Relaxed surfaces of AlFe3Co4 (Im-3m)

Miller indices refer to the conventional cell with roughly a = 5.7 Å. A slab's termination, or an adsorbate's site, needn't be the most stable one. Unless it was free, the lattice is the bulk crystal's, which may come from another functional.

A (110) slab (3 Al, 12 Co and 9 Fe atoms, net moment 44.6 μB), relaxed in r2SCAN with the first 8 atoms held:
24
Lattice="4.916 0 0 -1.6387 4.6348 0 0 0 24.1747" pbc="T T F"
Al 0 0 11.084
Co 2.458 0 11.084
Co -0.819 2.317 11.084
Fe 1.639 2.317 11.084
Co 0.819 1.159 13.091
Fe 3.277 1.159 13.091
Fe 0 3.476 13.091
Co 2.458 3.476 13.091
Al 1.639 2.317 6.988
Fe 0 0 7.107
Co 2.458 0 7.16
Co -0.819 2.317 7.16
Co 0.824 1.165 9.08
Fe 3.273 1.161 9.068
Fe 0.004 3.473 9.068
Co 2.454 3.47 9.08
Fe 0 0 15.118
Co 2.458 0 15.094
Co -0.819 2.317 15.094
Al 1.639 2.317 15.101
Co 0.8 1.131 17.073
Fe 3.261 1.17 17.073
Fe 0.017 3.464 17.073
Co 2.478 3.504 17.073

A (211) slab (5 Al, 20 Co and 15 Fe atoms, net moment 75.5 μB), relaxed in r2SCAN:
40
Lattice="4.916 0 0 0 8.0278 0 0 0 25.7271" pbc="T T F"
Fe 4.834 2.026 7.199
Co 2.414 2.053 7.227
Al 3.22 7.957 8.165
Co 0.753 0.029 8.283
Co 0.801 3.994 8.257
Fe 3.26 4.026 8.268
Fe 1.619 2.007 9.393
Co 4.065 1.996 9.413
Fe 1.664 6.014 9.368
Co 4.134 6.027 9.366
Fe 0.001 8.023 10.539
Co 2.462 8.021 10.541
Al 0.001 4.019 10.554
Co 2.459 4.017 10.553
Co 0.811 2.008 11.712
Fe 3.266 2.001 11.716
Co 0.829 6.021 11.701
Fe 3.289 6.024 11.69
Fe 1.639 4.02 12.864
Co 4.097 4.017 12.864
Al 1.639 8.026 12.864
Co 4.097 8.02 12.864
Fe 0.012 2.001 14.011
Co 2.467 2.008 14.015
Co 2.448 6.021 14.026
Fe 4.905 6.024 14.037
Co 0.818 4.017 15.174
Al 3.277 4.019 15.173
Co 0.815 8.021 15.187
Fe 3.277 8.023 15.188
Fe 1.659 2.007 16.334
Co 4.128 1.996 16.314
Fe 1.613 6.014 16.359
Co 4.059 6.027 16.362
Co 2.524 0.029 17.444
Fe 0.018 4.026 17.459
Co 2.476 3.994 17.47
Al 0.057 7.957 17.562
Fe 3.359 2.026 18.528
Co 0.863 2.053 18.5

A (321) slab (7 Al, 28 Co and 21 Fe atoms, net moment 105.6 μB), relaxed in r2SCAN with the first 20 atoms held:
56
Lattice="4.916 0 0 -1.6387 12.2627 0 0 0 24.7598" pbc="T T F"
Al 0 2.628 10.863
Co 2.458 2.628 10.863
Co -0.819 8.759 10.863
Fe 1.639 8.759 10.863
Co 0.819 0.438 11.621
Fe 3.277 0.438 11.621
Fe 0 6.569 11.621
Co 2.458 6.569 11.621
Co 0.819 4.38 12.38
Fe 3.277 4.38 12.38
Al 0 10.511 12.38
Co 2.458 10.511 12.38
Fe 1.639 2.19 13.138
Co 4.097 2.19 13.138
Co 0.819 8.321 13.138
Fe 3.277 8.321 13.138
Fe 0 0 13.897
Co 2.458 0 13.897
Co -0.819 6.131 13.897
Al 1.639 6.131 13.897
Fe -0.109 1.315 7.188
Co 2.374 1.343 7.218
Al 1.621 11.363 7.744
Co 2.369 5.14 7.935
Fe -0.089 5.231 7.921
Co -0.835 11.44 7.909
Co 0.834 3.085 8.543
Fe 3.295 3.065 8.581
Fe -0.005 9.197 8.612
Co 2.431 9.255 8.662
Co 0.815 7.001 9.336
Al 3.269 7.036 9.268
Fe 1.626 0.877 9.36
Co 4.075 0.862 9.365
Fe 1.637 4.817 10.113
Co 4.092 4.838 10.115
Fe 3.27 10.949 10.099
Co 0.816 10.952 10.103
Co 2.465 3.945 14.648
Co -0.808 10.072 14.635
Fe 0.007 3.956 14.672
Fe 1.647 10.068 14.653
Al 3.283 1.746 15.386
Co 0.825 1.753 15.392
Co 2.448 7.882 15.419
Fe -0.01 7.87 15.461
Fe 3.277 5.702 16.146
Co 0.819 5.665 16.159
Fe -0.001 11.807 16.215
Co 2.453 11.821 16.164
Co 0.902 9.657 16.798
Fe 1.663 3.481 16.894
Co 4.124 3.503 16.881
Al 3.369 9.634 16.907
Fe 0.052 1.327 17.562
Co 2.448 1.336 17.592

A (100) slab (4 Al, 16 Co and 12 Fe atoms, net moment 62.2 μB), relaxed in r2SCAN with the first 16 atoms held:
32
Lattice="5.6765 0 0 0 5.6765 0 0 0 24.0739" pbc="T T F"
Co 1.419 1.419 9.908
Co 4.257 1.419 9.908
Co 1.419 4.257 9.908
Co 4.257 4.257 9.908
Al 0 0 11.327
Fe 2.838 0 11.327
Fe 0 2.838 11.327
Fe 2.838 2.838 11.327
Co 1.419 1.419 12.747
Co 4.257 1.419 12.747
Co 1.419 4.257 12.747
Co 4.257 4.257 12.747
Fe 0 0 14.166
Fe 2.838 0 14.166
Fe 0 2.838 14.166
Al 2.838 2.838 14.166
Co 1.294 1.294 7.096
Co 4.383 1.294 7.096
Co 1.294 4.383 7.096
Co 4.383 4.383 7.096
Fe 2.838 0 8.444
Fe 0 2.838 8.444
Al 2.838 2.838 8.39
Fe 0 0 8.535
Co 1.416 1.416 15.629
Co 4.26 1.416 15.629
Co 1.416 4.26 15.629
Co 4.26 4.26 15.629
Fe 2.838 2.838 16.935
Fe 2.838 0 16.955
Fe 0 2.838 16.955
Al 0 0 17.091
